Relaxed structures: Al0.0625Ga0.9375N/Al0.625Ga0.375N on AlN(0001)

Each layer is strained to the substrate's lattice, and an alloy is one quasirandom cell.

A superlattice of the two layers (Al18Ga30N48), relaxed in r2SCAN:
96
Lattice="6.204 0 0 -3.102 5.3728 0 0 0 30.9352" pbc="T T T"
N 1.517 0.915 0.614
N 4.687 0.915 0.614
N 0 3.546 0.678
N 3.102 3.584 0.655
Al 0 1.783 1.287
Ga 3.102 1.782 1.295
Ga -1.55 4.488 1.312
Ga 1.55 4.488 1.312
N 0 1.786 3.186
N 3.102 1.787 3.245
N -1.551 4.479 3.256
N 1.551 4.479 3.256
Ga 1.544 0.9 3.916
Ga 4.66 0.9 3.916
Ga 0 3.57 3.911
Ga 3.102 3.579 3.922
N 1.549 0.897 5.866
N 4.655 0.897 5.866
N 0 3.577 5.863
N 3.102 3.58 5.873
Ga 0 1.79 6.548
Ga 3.102 1.788 6.545
Ga -1.549 4.477 6.542
Ga 1.549 4.477 6.542
N 0 1.79 8.492
N 3.102 1.786 8.497
N -1.548 4.478 8.495
N 1.548 4.478 8.495
Ga 1.548 0.895 9.176
Ga 4.655 0.895 9.176
Ga 0 3.578 9.176
Ga 3.102 3.581 9.161
N 1.517 0.914 11.13
N 4.687 0.914 11.13
N 0 3.541 11.13
N 3.102 3.581 11.105
Al 0 1.79 11.773
Ga 3.102 1.789 11.778
Ga -1.55 4.476 11.781
Ga 1.55 4.476 11.781
N 0 1.791 13.666
N 3.102 1.791 13.724
N -1.551 4.476 13.728
N 1.551 4.476 13.728
Ga 1.544 0.9 14.39
Ga 4.66 0.9 14.39
Ga 0 3.572 14.396
Ga 3.102 3.58 14.405
N 1.548 0.899 16.345
N 4.656 0.899 16.345
N 0 3.577 16.356
N 3.102 3.579 16.362
Al 3.102 1.785 16.949
Al -1.551 4.482 16.943
Al 1.551 4.482 16.943
Al 0 1.786 16.955
N 0 1.749 18.843
N 3.102 1.748 18.84
N -1.55 4.522 18.824
N 1.55 4.522 18.824
Al 1.551 0.9 19.481
Al 4.653 0.9 19.481
Ga 0 3.582 19.479
Ga 3.102 3.581 19.476
N 1.551 0.933 21.383
N 4.653 0.933 21.383
N 0 3.547 21.415
N 3.102 3.547 21.413
Al 0 1.786 22.024
Al 3.102 1.786 22.024
Ga -1.551 4.483 22.058
Ga 1.551 4.483 22.058
N 0 1.829 23.913
N 3.102 1.83 23.914
N -1.551 4.441 24.008
N 1.551 4.441 24.008
Ga 1.551 0.906 24.602
Ga 4.653 0.906 24.602
Al 0 3.573 24.604
Al 3.102 3.573 24.607
N 1.551 0.901 26.548
N 4.653 0.901 26.548
N 0 3.574 26.5
N 3.102 3.574 26.504
Al 0 1.794 27.138
Al 3.102 1.792 27.142
Al -1.55 4.474 27.113
Al 1.55 4.474 27.113
N 0 1.754 29.021
N 3.102 1.752 29.029
N -1.548 4.516 28.997
N 1.548 4.516 28.997
Al 1.548 0.897 29.653
Al 4.656 0.897 29.653
Ga 0 3.581 29.669
Ga 3.102 3.584 29.657

A superlattice of the two layers (Al15Ga33N48), relaxed in r2SCAN:
96
Lattice="6.204 0 0 -3.102 5.3728 0 0 0 30.9352" pbc="T T T"
N 0 1.784 0.596
N 3.102 1.784 0.596
N -1.551 4.477 0.667
N 1.551 4.477 0.667
Ga 1.551 0.902 1.307
Ga 4.653 0.902 1.307
Ga 0 3.568 1.313
Ga 3.102 3.567 1.315
N 1.552 0.897 3.251
N 4.652 0.897 3.251
N 0 3.575 3.255
N 3.102 3.575 3.259
Ga 0 1.787 3.929
Ga 3.102 1.786 3.934
Ga -1.55 4.476 3.924
Ga 1.55 4.476 3.924
N 0 1.788 5.869
N 3.102 1.785 5.879
N -1.549 4.477 5.872
N 1.548 4.477 5.872
Ga 0 3.577 6.55
Ga 3.102 3.581 6.54
Ga 1.548 0.894 6.552
Ga 4.656 0.894 6.552
N 1.516 0.913 8.502
N 4.687 0.913 8.502
N 0 3.541 8.5
N 3.102 3.581 8.479
Al 0 1.79 9.142
Ga 3.102 1.788 9.148
Ga -1.549 4.476 9.151
Ga 1.549 4.476 9.151
N 0 1.792 11.031
N 3.102 1.791 11.09
N -1.551 4.476 11.095
N 1.551 4.476 11.095
Ga 1.543 0.901 11.75
Ga 4.66 0.901 11.75
Ga 0 3.571 11.757
Ga 3.102 3.58 11.766
N 1.548 0.901 13.692
N 4.656 0.901 13.692
N 0 3.576 13.706
N 3.102 3.58 13.712
Ga 0 1.786 14.387
Ga 3.102 1.785 14.379
Ga -1.55 4.484 14.369
Ga 1.55 4.484 14.369
N 0 1.751 16.338
N 3.102 1.75 16.334
N -1.55 4.524 16.315
N 1.55 4.524 16.315
Al 1.552 0.902 16.961
Al 4.652 0.902 16.961
Ga 0 3.584 16.955
Ga 3.102 3.583 16.952
N 1.551 0.935 18.858
N 4.653 0.935 18.858
N 0 3.549 18.888
N 3.102 3.549 18.886
Al 0 1.788 19.496
Al 3.102 1.788 19.496
Ga -1.551 4.485 19.528
Ga 1.551 4.485 19.528
N 0 1.831 21.38
N 3.102 1.831 21.38
N -1.551 4.442 21.474
N 1.551 4.442 21.474
Ga 1.551 0.908 22.066
Ga 4.653 0.908 22.066
Al 0 3.575 22.068
Al 3.102 3.575 22.069
N 1.551 0.902 24.006
N 4.653 0.902 24.006
N 0 3.575 23.961
N 3.102 3.575 23.961
Al 0 1.793 24.595
Al 3.102 1.793 24.595
Al -1.551 4.475 24.569
Al 1.551 4.475 24.569
N -1.551 4.517 26.449
N 1.551 4.517 26.449
N 0 1.752 26.474
N 3.102 1.752 26.474
Al 1.551 0.899 27.103
Al 4.653 0.899 27.103
Ga 0 3.581 27.109
Ga 3.102 3.581 27.109
N 1.551 0.935 28.997
N 4.653 0.935 28.997
N 0 3.545 29.041
N 3.102 3.544 29.041
Al 0 1.781 29.643
Al 3.102 1.781 29.643
Ga -1.551 4.487 29.668
Ga 1.551 4.487 29.668
